Relaxed structures from a DFT study of interstitial Ru in SiC (P63mc)

They can include metastable forms and reference structures, such as a clean host or a free molecule. Learned potentials proposed many of the starting structures, and made any amorphous part.

A periodic cell (C200RuSi200, charge +2), relaxed in HSE06:
401
Lattice="15.3638 0 0 -7.6819 13.3055 0 0 0 20.1123" pbc="T T T"
C 9.218 5.194 1.83
C -2.962 10.709 1.83
C 6.034 10.709 1.83
C -0.002 0.001 1.886
C 3.074 0.001 1.886
C 6.159 0.013 1.876
C 9.218 0 1.878
C 12.277 0.013 1.876
C 7.678 2.643 1.876
C 10.758 2.643 1.876
C -1.537 2.661 1.883
C 1.536 2.662 1.884
C 4.61 2.661 1.883
C -3.073 5.32 1.886
C 0.001 5.322 1.884
C 3.072 5.322 1.884
C 6.145 5.32 1.886
C -4.602 7.98 1.898
C -1.535 7.985 1.886
C 1.536 7.984 1.883
C 4.607 7.985 1.886
C 7.675 7.98 1.898
C -6.146 10.653 1.898
C 0.018 10.651 1.876
C 3.055 10.651 1.876
Si 9.218 6.851 2.439
Si -4.397 9.881 2.439
Si 7.469 9.881 2.439
Si 0 1.783 2.515
Si 3.072 1.783 2.515
Si 6.145 1.775 2.511
Si 9.218 1.766 2.511
Si 12.291 1.775 2.511
Si -1.529 4.432 2.515
Si 1.536 4.436 2.515
Si 4.601 4.432 2.515
Si 7.653 4.389 2.512
Si 10.783 4.389 2.512
Si -3.05 7.084 2.536
Si 0.007 7.092 2.515
Si 3.066 7.092 2.515
Si 6.123 7.084 2.536
Si -1.482 9.756 2.512
Si 1.536 9.757 2.511
Si 4.555 9.756 2.512
Si -6.146 12.445 2.536
Si 0.007 12.423 2.511
Si 3.066 12.423 2.511
Si -3.047 12.467 2.512
Si 6.12 12.467 2.512
Ru 9.218 8.871 3.199
C -0.001 1.778 4.406
C 3.073 1.778 4.406
C 6.145 1.775 4.403
C 9.218 1.773 4.403
C 12.291 1.775 4.403
C -1.534 4.433 4.406
C 1.536 4.435 4.406
C 4.606 4.433 4.406
C 7.68 4.431 4.401
C 10.756 4.431 4.401
C -3.058 7.088 4.417
C 0.003 7.095 4.406
C 3.069 7.095 4.406
C 6.13 7.088 4.417
C 9.218 7.074 4.427
C -4.59 9.769 4.427
C -1.532 9.758 4.401
C 1.536 9.757 4.403
C 4.604 9.758 4.401
C 7.662 9.769 4.427
C -6.146 12.437 4.417
C -3.07 12.423 4.401
C 0.001 12.419 4.403
C 3.071 12.419 4.403
C 6.142 12.423 4.401
Si -0.009 0.015 5.038
Si 3.082 0.015 5.038
Si 6.154 0.005 5.032
Si 9.218 0 5.03
Si 12.283 0.005 5.032
Si -1.537 2.661 5.032
Si 1.536 2.665 5.032
Si 4.609 2.661 5.032
Si 7.682 2.652 5.032
Si 10.754 2.652 5.032
Si -3.065 5.307 5.038
Si 0.003 5.321 5.032
Si 3.07 5.321 5.032
Si 6.137 5.307 5.038
Si 9.218 5.288 5.037
Si -1.519 7.984 5.038
Si 1.536 7.984 5.032
Si 4.592 7.984 5.038
Si 0.008 10.649 5.032
Si 3.065 10.65 5.032
Si -3.043 10.662 5.037
Si 6.116 10.662 5.037
Si -4.552 7.951 5.093
Si 7.625 7.951 5.093
Si -6.146 10.711 5.093
C -0.002 0.002 6.917
C 3.075 0.002 6.917
C 6.146 0.001 6.914
C 9.218 0 6.913
C 12.29 0.001 6.914
C -1.537 2.661 6.914
C 1.536 2.662 6.914
C 4.609 2.661 6.914
C 7.681 2.661 6.914
C 10.755 2.661 6.914
C -3.073 5.32 6.917
C 0 5.322 6.914
C 3.072 5.322 6.914
C 6.145 5.32 6.917
C 9.218 5.322 6.912
C -4.606 7.982 6.942
C -1.534 7.985 6.917
C 1.536 7.984 6.914
C 4.607 7.985 6.917
C 7.678 7.982 6.942
C -6.146 10.649 6.942
C -3.073 10.645 6.912
C 0.001 10.645 6.914
C 3.072 10.645 6.914
C 6.145 10.645 6.912
Si 1.536 0.891 7.549
Si 4.612 0.89 7.549
Si 7.683 0.887 7.547
Si 10.753 0.887 7.547
Si 13.825 0.89 7.549
Si 0 3.549 7.547
Si 3.072 3.549 7.547
Si 6.144 3.545 7.549
Si 9.218 3.541 7.548
Si 12.292 3.545 7.549
Si -1.533 6.208 7.549
Si 1.536 6.209 7.547
Si 4.606 6.208 7.549
Si 0.004 8.871 7.549
Si 3.069 8.871 7.549
Si -1.531 11.535 7.548
Si 1.536 11.533 7.547
Si 4.603 11.535 7.548
Si 7.679 6.197 7.559
Si 10.758 6.197 7.559
Si -3.061 8.874 7.559
Si 6.133 8.874 7.559
Si 9.218 8.871 7.565
Si -4.6 11.54 7.559
Si 7.673 11.54 7.559
C 1.536 0.887 9.436
C 4.609 0.888 9.436
C 7.682 0.887 9.434
C 10.754 0.887 9.434
C 13.827 0.888 9.436
C 0 3.548 9.435
C 3.073 3.548 9.435
C 6.145 3.548 9.436
C 9.218 3.549 9.435
C 12.291 3.548 9.436
C -1.537 6.21 9.436
C 1.536 6.209 9.435
C 4.609 6.21 9.436
C 7.682 6.207 9.441
C 10.754 6.207 9.441
C -3.071 8.872 9.441
C 0 8.871 9.436
C 3.072 8.871 9.436
C 6.144 8.872 9.441
C 9.218 8.871 9.443
C -4.607 11.533 9.441
C -1.537 11.532 9.435
C 1.536 11.532 9.434
C 4.609 11.532 9.435
C 7.68 11.533 9.441
Si -0.001 0.003 10.061
Si 3.073 0.003 10.061
Si 6.146 0.001 10.058
Si 9.218 0 10.057
Si 12.291 0.001 10.058
Si -1.536 2.662 10.059
Si 1.536 2.663 10.059
Si 4.608 2.662 10.059
Si 7.681 2.661 10.058
Si 10.755 2.661 10.058
Si -3.071 5.32 10.061
Si 0.001 5.322 10.059
Si 3.072 5.322 10.059
Si 6.143 5.32 10.061
Si 9.218 5.319 10.064
Si -4.607 7.982 10.064
Si -1.534 7.983 10.061
Si 1.536 7.982 10.059
Si 4.606 7.983 10.061
Si 7.68 7.982 10.064
Si -6.146 10.647 10.064
Si -3.07 10.646 10.064
Si 0.001 10.645 10.058
Si 3.072 10.645 10.058
Si 6.143 10.646 10.064
C 0 0.001 11.944
C 3.073 0.001 11.944
C 6.145 0 11.941
C 9.218 0 11.94
C 12.291 0 11.941
C -1.536 2.662 11.942
C 1.536 2.662 11.943
C 4.608 2.662 11.942
C 7.682 2.662 11.941
C 10.755 2.662 11.941
C -3.072 5.322 11.944
C 0 5.322 11.943
C 3.072 5.322 11.943
C 6.145 5.322 11.944
C 9.218 5.322 11.945
C -4.609 7.983 11.945
C -1.536 7.983 11.944
C 1.536 7.983 11.942
C 4.608 7.983 11.944
C 7.681 7.983 11.945
C -6.146 10.645 11.945
C -3.073 10.645 11.945
C 0 10.645 11.941
C 3.073 10.645 11.941
C 6.145 10.645 11.945
Si 0 1.775 12.571
Si 3.072 1.775 12.571
Si 6.145 1.775 12.568
Si 9.218 1.774 12.568
Si 12.292 1.775 12.568
Si -1.535 4.435 12.571
Si 1.536 4.435 12.571
Si 4.608 4.435 12.571
Si 7.681 4.435 12.571
Si 10.755 4.435 12.571
Si -3.072 7.096 12.572
Si 0.001 7.096 12.571
Si 3.072 7.096 12.571
Si 6.144 7.096 12.572
Si 9.218 7.096 12.572
Si -4.609 9.758 12.572
Si -1.536 9.757 12.571
Si 1.536 9.757 12.568
Si 4.608 9.757 12.571
Si 7.681 9.758 12.572
Si -6.146 12.42 12.572
Si -3.073 12.42 12.571
Si 0 12.419 12.568
Si 3.072 12.419 12.568
Si 6.145 12.42 12.571
C 0 1.775 14.463
C 3.072 1.775 14.463
C 6.144 1.775 14.458
C 9.218 1.775 14.459
C 12.292 1.775 14.458
C -1.536 4.436 14.463
C 1.536 4.435 14.463
C 4.609 4.436 14.463
C 7.681 4.436 14.462
C 10.755 4.436 14.462
C -3.073 7.096 14.464
C 0 7.096 14.463
C 3.072 7.096 14.463
C 6.145 7.096 14.464
C 9.218 7.097 14.464
C -4.609 9.758 14.464
C -1.537 9.757 14.462
C 1.536 9.756 14.458
C 4.609 9.757 14.462
C 7.682 9.758 14.464
C -6.146 12.419 14.464
C -3.073 12.419 14.462
C 0 12.419 14.459
C 3.073 12.419 14.459
C 6.146 12.419 14.462
Si 0 0.001 15.08
Si 3.073 0.001 15.08
Si 6.146 0.002 15.075
Si 9.218 0 15.076
Si 12.291 0.002 15.075
Si -1.536 2.662 15.08
Si 1.536 2.662 15.082
Si 4.609 2.662 15.08
Si 7.68 2.66 15.075
Si 10.756 2.66 15.075
Si -3.072 5.322 15.08
Si 0 5.322 15.082
Si 3.072 5.322 15.082
Si 6.145 5.322 15.08
Si 9.218 5.322 15.079
Si -4.609 7.983 15.079
Si -1.535 7.983 15.08
Si 1.536 7.983 15.08
Si 4.608 7.983 15.08
Si 7.681 7.983 15.079
Si -6.146 10.645 15.079
Si -3.072 10.645 15.079
Si 0.002 10.644 15.075
Si 3.071 10.644 15.075
Si 6.145 10.645 15.079
C 0 0.001 16.969
C 3.072 0.001 16.969
C 6.145 0.003 16.961
C 9.218 0 16.962
C 12.291 0.003 16.961
C -1.536 2.662 16.968
C 1.536 2.662 16.97
C 4.609 2.662 16.968
C 7.679 2.66 16.961
C 10.757 2.66 16.961
C -3.072 5.322 16.969
C 0 5.322 16.97
C 3.072 5.322 16.97
C 6.145 5.322 16.969
C 9.218 5.321 16.97
C -4.609 7.984 16.97
C -1.536 7.983 16.969
C 1.536 7.983 16.969
C 4.609 7.983 16.969
C 7.682 7.984 16.97
C -6.146 10.645 16.97
C -3.072 10.645 16.97
C 0.002 10.643 16.961
C 3.07 10.643 16.961
C 6.144 10.645 16.97
Si 1.536 0.889 17.594
Si 4.61 0.888 17.591
Si 7.683 0.887 17.586
Si 10.754 0.887 17.586
Si 13.826 0.888 17.591
Si 0 3.549 17.595
Si 3.072 3.549 17.595
Si 6.145 3.547 17.591
Si 9.218 3.539 17.578
Si 12.291 3.547 17.591
Si -1.535 6.209 17.594
Si 1.536 6.209 17.595
Si 4.607 6.209 17.594
Si 7.679 6.208 17.588
Si 10.757 6.208 17.588
Si -3.07 8.869 17.588
Si 0.001 8.871 17.591
Si 3.071 8.871 17.591
Si 6.143 8.869 17.588
Si 9.218 8.871 17.585
Si -4.609 11.535 17.588
Si -1.528 11.537 17.578
Si 1.536 11.533 17.586
Si 4.6 11.537 17.578
Si 7.682 11.535 17.588
C 1.536 0.887 19.49
C 4.61 0.887 19.488
C 7.683 0.886 19.48
C 10.753 0.886 19.48
C 13.827 0.887 19.488
C 0 3.548 19.489
C 3.073 3.548 19.489
C 6.146 3.548 19.488
C 9.218 3.529 19.467
C 12.29 3.548 19.488
C -1.537 6.21 19.49
C 1.536 6.21 19.489
C 4.609 6.21 19.49
C 7.682 6.209 19.491
C 10.754 6.209 19.491
C -3.072 8.871 19.491
C 0 8.871 19.488
C 3.073 8.871 19.488
C 6.145 8.871 19.491
C 9.218 8.871 19.49
C -4.608 11.532 19.491
C -1.52 11.541 19.467
C 1.536 11.534 19.48
C 4.592 11.541 19.467
C 7.681 11.532 19.491
Si 0 0.006 20.106
Si 3.073 0.006 20.106
Si 6.151 0.006 20.098
Si 9.218 0 20.101
Si 12.286 0.006 20.098
Si -1.535 2.662 20.106
Si 1.536 2.664 20.108
Si 4.608 2.662 20.106
Si 7.679 2.654 20.098
Si 10.757 2.654 20.098
Si -3.068 5.319 20.106
Si 0.002 5.321 20.108
Si 3.071 5.321 20.108
Si 6.14 5.319 20.106
Si 9.218 5.291 20.054
Si -1.531 7.981 20.106
Si 1.536 7.982 20.106
Si 4.604 7.981 20.106
Si 7.686 7.986 20.09
Si 10.751 7.986 20.09
Si 0.008 10.646 20.098
Si 3.065 10.646 20.098
Si 9.218 10.64 20.09
Si -3.046 10.66 20.054
Si 6.118 10.66 20.054

A periodic cell (C200RuSi200, charge +1, net moment 1 μB), relaxed in HSE06:
401
Lattice="15.3638 0 0 -7.6819 13.3055 0 0 0 20.1123" pbc="T T T"
Si 3.071 0 -0.001
Si -1.537 7.983 -0.001
C 9.214 5.205 1.831
C 7.618 7.947 1.848
C -2.956 10.712 1.832
C 6.042 10.7 1.831
C 3.076 0 1.89
C 6.162 0.015 1.877
C 9.22 0.002 1.878
C 12.28 0.012 1.878
C 15.361 0.001 1.886
C 7.679 2.644 1.876
C 10.759 2.646 1.878
C -1.537 2.661 1.884
C 1.535 2.66 1.885
C 4.607 2.656 1.884
C -0.002 5.322 1.885
C 3.068 5.32 1.885
C 6.136 5.305 1.884
C 12.29 5.32 1.886
C -4.6 7.978 1.896
C -1.535 7.986 1.89
C 1.531 7.984 1.884
C 4.589 7.984 1.884
C -6.146 10.656 1.896
C 0.02 10.652 1.877
C 3.056 10.651 1.876
Si 9.182 6.883 2.434
Si 7.478 9.833 2.433
Si -4.397 9.88 2.449
Si -0.001 1.779 2.515
Si 3.071 1.777 2.515
Si 6.147 1.775 2.512
Si 9.219 1.769 2.511
Si 12.29 1.774 2.511
Si -1.533 4.433 2.515
Si 1.533 4.434 2.515
Si 4.599 4.426 2.514
Si 7.656 4.395 2.51
Si 10.774 4.4 2.511
Si -3.062 7.089 2.532
Si 0.001 7.094 2.515
Si 3.059 7.092 2.514
Si 6.11 7.076 2.509
Si -1.484 9.76 2.517
Si 1.538 9.758 2.512
Si 4.56 9.756 2.51
Si -6.147 12.432 2.532
Si 0.009 12.424 2.512
Si 3.068 12.423 2.511
Si -3.044 12.464 2.517
Si 6.125 12.454 2.511
Ru 9.245 8.886 3.25
C 0 1.777 4.406
C 3.074 1.777 4.407
C 6.149 1.78 4.405
C 9.22 1.775 4.404
C 12.292 1.775 4.404
C -1.535 4.434 4.406
C 1.535 4.435 4.406
C 4.605 4.432 4.406
C 7.681 4.43 4.401
C 10.756 4.432 4.402
C -3.057 7.092 4.416
C 0.003 7.096 4.407
C 3.067 7.095 4.406
C 6.126 7.085 4.405
C 9.21 7.06 4.44
C -1.514 9.765 4.407
C 1.542 9.758 4.405
C 4.604 9.76 4.401
C 7.646 9.769 4.44
C -6.142 12.435 4.416
C -3.055 12.435 4.407
C 0.007 12.423 4.405
C 3.074 12.421 4.404
C 6.143 12.422 4.402
C -4.524 9.807 4.469
Si -0.005 0.009 5.033
Si 3.085 0.011 5.035
Si 6.16 0.012 5.033
Si 9.223 0.003 5.029
Si 12.288 0.004 5.03
Si -1.536 2.662 5.03
Si 1.537 2.663 5.03
Si 4.61 2.661 5.03
Si 7.684 2.658 5.031
Si 10.756 2.657 5.03
Si -3.067 5.314 5.033
Si 0.001 5.322 5.03
Si 3.07 5.321 5.03
Si 6.139 5.311 5.03
Si 9.219 5.299 5.036
Si -1.521 7.989 5.035
Si 1.537 7.985 5.03
Si 4.596 7.984 5.03
Si 3.07 10.649 5.031
Si 0.017 10.652 5.033
Si 6.125 10.657 5.036
Si -4.554 7.974 5.082
Si 7.625 7.951 5.084
Si -6.127 10.698 5.082
Si -3.019 10.676 5.057
C 0 0.002 6.916
C 3.078 0.002 6.918
C 6.153 0.005 6.918
C 9.222 0.003 6.914
C 12.293 0.002 6.914
C -1.535 2.662 6.914
C 1.537 2.662 6.914
C 4.611 2.662 6.914
C 7.685 2.663 6.915
C 10.757 2.662 6.914
C -3.072 5.322 6.916
C 0.001 5.324 6.914
C 3.073 5.323 6.914
C 6.146 5.321 6.914
C 9.219 5.32 6.917
C -4.604 7.986 6.94
C -1.532 7.988 6.918
C 1.537 7.985 6.914
C 4.608 7.985 6.914
C 7.677 7.981 6.942
C -6.141 10.649 6.94
C 0.008 10.649 6.918
C 3.075 10.647 6.915
C 6.143 10.647 6.917
C -3.052 10.657 6.934
Si 1.539 0.889 7.546
Si 4.615 0.89 7.548
Si 7.687 0.89 7.547
Si 10.757 0.889 7.545
Si 13.828 0.89 7.546
Si 0.001 3.549 7.545
Si 3.074 3.549 7.545
Si 6.146 3.547 7.546
Si 9.22 3.545 7.548
Si 12.293 3.548 7.546
Si -1.534 6.211 7.546
Si 1.537 6.21 7.545
Si 4.608 6.209 7.545
Si 0.005 8.874 7.548
Si 3.072 8.872 7.546
Si 1.541 11.535 7.547
Si 4.607 11.536 7.548
Si 7.681 6.199 7.556
Si 10.757 6.203 7.555
Si -3.059 8.88 7.558
Si 6.136 8.875 7.556
Si 9.219 8.871 7.559
Si -4.595 11.539 7.558
Si -1.521 11.541 7.558
Si 7.677 11.538 7.555
C 1.538 0.888 9.436
C 4.612 0.888 9.437
C 7.685 0.889 9.436
C 10.757 0.889 9.435
C 13.829 0.889 9.436
C 0.001 3.549 9.435
C 3.074 3.549 9.434
C 6.146 3.549 9.435
C 9.22 3.549 9.436
C 12.293 3.549 9.435
C -1.536 6.211 9.436
C 1.537 6.21 9.434
C 4.61 6.21 9.435
C 7.683 6.207 9.441
C 10.755 6.209 9.44
C -3.069 8.873 9.443
C 0.002 8.873 9.437
C 3.073 8.872 9.435
C 6.144 8.873 9.441
C 9.219 8.871 9.442
C -4.605 11.534 9.443
C -1.53 11.536 9.444
C 1.539 11.534 9.436
C 4.61 11.533 9.436
C 7.681 11.533 9.44
Si 0.001 0.003 10.059
Si 3.075 0.003 10.061
Si 6.149 0.004 10.061
Si 9.221 0.002 10.057
Si 12.292 0.002 10.057
Si -1.535 2.663 10.057
Si 1.537 2.663 10.057
Si 4.61 2.662 10.057
Si 7.683 2.662 10.058
Si 10.757 2.662 10.057
Si -3.07 5.322 10.059
Si 0.001 5.323 10.057
Si 3.073 5.323 10.057
Si 6.144 5.321 10.059
Si 9.219 5.321 10.062
Si -4.607 7.984 10.062
Si -1.533 7.984 10.061
Si 1.537 7.984 10.057
Si 4.607 7.983 10.059
Si 7.681 7.983 10.061
Si -6.144 10.647 10.062
Si -3.067 10.648 10.064
Si 0.004 10.646 10.061
Si 3.074 10.646 10.058
Si 6.144 10.647 10.062
C 0.001 0.001 11.943
C 3.073 0.001 11.944
C 6.146 0.002 11.944
C 9.219 0.001 11.941
C 12.292 0.001 11.941
C -1.535 2.662 11.941
C 1.537 2.662 11.942
C 4.609 2.662 11.942
C 7.682 2.662 11.942
C 10.756 2.662 11.941
C -3.072 5.323 11.943
C 0 5.323 11.942
C 3.072 5.323 11.941
C 6.145 5.322 11.943
C 9.219 5.323 11.944
C -4.608 7.984 11.945
C -1.535 7.984 11.944
C 1.537 7.983 11.942
C 4.608 7.983 11.943
C 7.681 7.984 11.944
C -6.145 10.645 11.945
C -3.071 10.646 11.946
C 0.002 10.645 11.944
C 3.074 10.645 11.942
C 6.146 10.645 11.944
Si 0 1.775 12.571
Si 3.073 1.775 12.571
Si 6.145 1.776 12.569
Si 9.219 1.775 12.568
Si 12.292 1.775 12.568
Si -1.535 4.436 12.571
Si 1.536 4.436 12.571
Si 4.608 4.435 12.57
Si 7.681 4.436 12.57
Si 10.756 4.436 12.57
Si -3.072 7.097 12.572
Si 0.001 7.096 12.571
Si 3.072 7.096 12.57
Si 6.144 7.096 12.571
Si 9.218 7.097 12.571
Si -4.608 9.758 12.572
Si -1.535 9.758 12.572
Si 1.537 9.757 12.569
Si 4.609 9.757 12.57
Si 7.682 9.758 12.571
Si -6.145 12.42 12.572
Si -3.072 12.42 12.572
Si 0.001 12.42 12.57
Si 3.073 12.419 12.568
Si 6.146 12.42 12.57
C 0 1.775 14.462
C 3.071 1.774 14.463
C 6.144 1.775 14.459
C 9.218 1.775 14.459
C 12.292 1.775 14.458
C -1.537 4.435 14.462
C 1.535 4.435 14.463
C 4.607 4.435 14.461
C 7.681 4.436 14.461
C 10.755 4.436 14.46
C -3.074 7.097 14.464
C -0.001 7.096 14.463
C 3.071 7.095 14.461
C 6.144 7.096 14.462
C 9.217 7.097 14.463
C -4.61 9.758 14.464
C -1.537 9.757 14.463
C 1.536 9.756 14.459
C 4.609 9.757 14.461
C 7.681 9.757 14.463
C -6.146 12.418 14.464
C -3.074 12.419 14.463
C 0 12.419 14.46
C 3.073 12.419 14.459
C 6.146 12.419 14.461
Si -0.001 0.001 15.081
Si 3.072 0 15.082
Si 6.145 0.002 15.077
Si 9.218 0 15.077
Si 12.291 0.002 15.076
Si -1.537 2.661 15.081
Si 1.535 2.661 15.083
Si 4.608 2.661 15.081
Si 7.68 2.661 15.076
Si 10.756 2.661 15.076
Si -3.073 5.322 15.081
Si -0.001 5.322 15.083
Si 3.071 5.322 15.082
Si 6.143 5.321 15.079
Si 9.218 5.321 15.078
Si -4.61 7.983 15.082
Si -1.537 7.983 15.082
Si 1.535 7.983 15.081
Si 4.606 7.982 15.079
Si 7.68 7.983 15.08
Si -6.147 10.644 15.082
Si -3.073 10.645 15.082
Si 0.001 10.644 15.077
Si 3.071 10.644 15.076
Si 6.144 10.645 15.078
C -0.001 0 16.969
C 3.071 -0.001 16.97
C 6.145 0.003 16.962
C 9.218 0 16.963
C 12.29 0.003 16.961
C -1.537 2.661 16.968
C 1.535 2.66 16.97
C 4.607 2.66 16.968
C 7.679 2.659 16.961
C 10.757 2.66 16.961
C -3.073 5.322 16.969
C -0.002 5.322 16.97
C 3.07 5.321 16.969
C 6.141 5.32 16.965
C 9.218 5.319 16.965
C -1.539 7.983 16.97
C 1.533 7.983 16.968
C 4.604 7.981 16.965
C 7.678 7.981 16.968
C 10.752 7.983 16.971
C -3.073 10.645 16.97
C 0.001 10.643 16.962
C 3.069 10.643 16.961
C 6.142 10.646 16.965
C 9.216 10.643 16.971
Si 1.535 0.887 17.597
Si 4.608 0.886 17.594
Si 7.682 0.887 17.588
Si 10.754 0.887 17.588
Si 13.826 0.887 17.593
Si -0.001 3.548 17.597
Si 3.071 3.547 17.596
Si 6.143 3.545 17.592
Si 9.218 3.539 17.58
Si 12.29 3.548 17.593
Si -1.537 6.209 17.597
Si 1.534 6.209 17.596
Si 4.606 6.208 17.594
Si 7.677 6.203 17.585
Si 10.755 6.208 17.592
Si -3.074 8.869 17.594
Si -0.002 8.871 17.594
Si 3.069 8.87 17.592
Si 6.137 8.87 17.585
Si 9.213 8.868 17.593
Si -4.612 11.532 17.594
Si -1.53 11.536 17.581
Si 1.535 11.532 17.588
Si 4.601 11.536 17.58
Si 7.68 11.533 17.592
C 1.535 0.885 19.491
C 4.608 0.884 19.488
C 7.683 0.886 19.48
C 10.753 0.886 19.481
C 13.826 0.887 19.488
C -0.001 3.548 19.49
C 3.071 3.547 19.49
C 6.143 3.543 19.486
C 9.218 3.528 19.467
C 12.29 3.548 19.488
C -1.539 6.21 19.491
C 1.534 6.209 19.49
C 4.606 6.208 19.489
C 7.677 6.195 19.477
C 10.751 6.207 19.489
C -3.077 8.871 19.493
C -0.004 8.872 19.488
C 3.066 8.871 19.486
C 6.13 8.874 19.477
C 9.203 8.862 19.492
C -4.611 11.528 19.493
C -1.521 11.541 19.467
C 1.535 11.534 19.48
C 4.591 11.542 19.467
C 7.678 11.53 19.489
Si -0.002 0.001 20.108
Si 6.15 0.005 20.101
Si 9.218 0 20.102
Si 12.286 0.005 20.101
Si -1.537 2.661 20.108
Si 1.535 2.661 20.11
Si 4.606 2.658 20.108
Si 7.679 2.654 20.1
Si 10.756 2.655 20.101
Si -3.073 5.321 20.108
Si -0.001 5.322 20.11
Si 3.069 5.32 20.109
Si 6.139 5.315 20.105
Si 9.214 5.293 20.06
Si 1.532 7.983 20.108
Si 4.599 7.982 20.105
Si 7.658 7.97 20.085
Si 10.742 7.987 20.105
Si 0.006 10.647 20.101
Si 3.065 10.646 20.1
Si 9.214 10.632 20.105
Si -3.049 10.659 20.064
Si 6.118 10.657 20.06
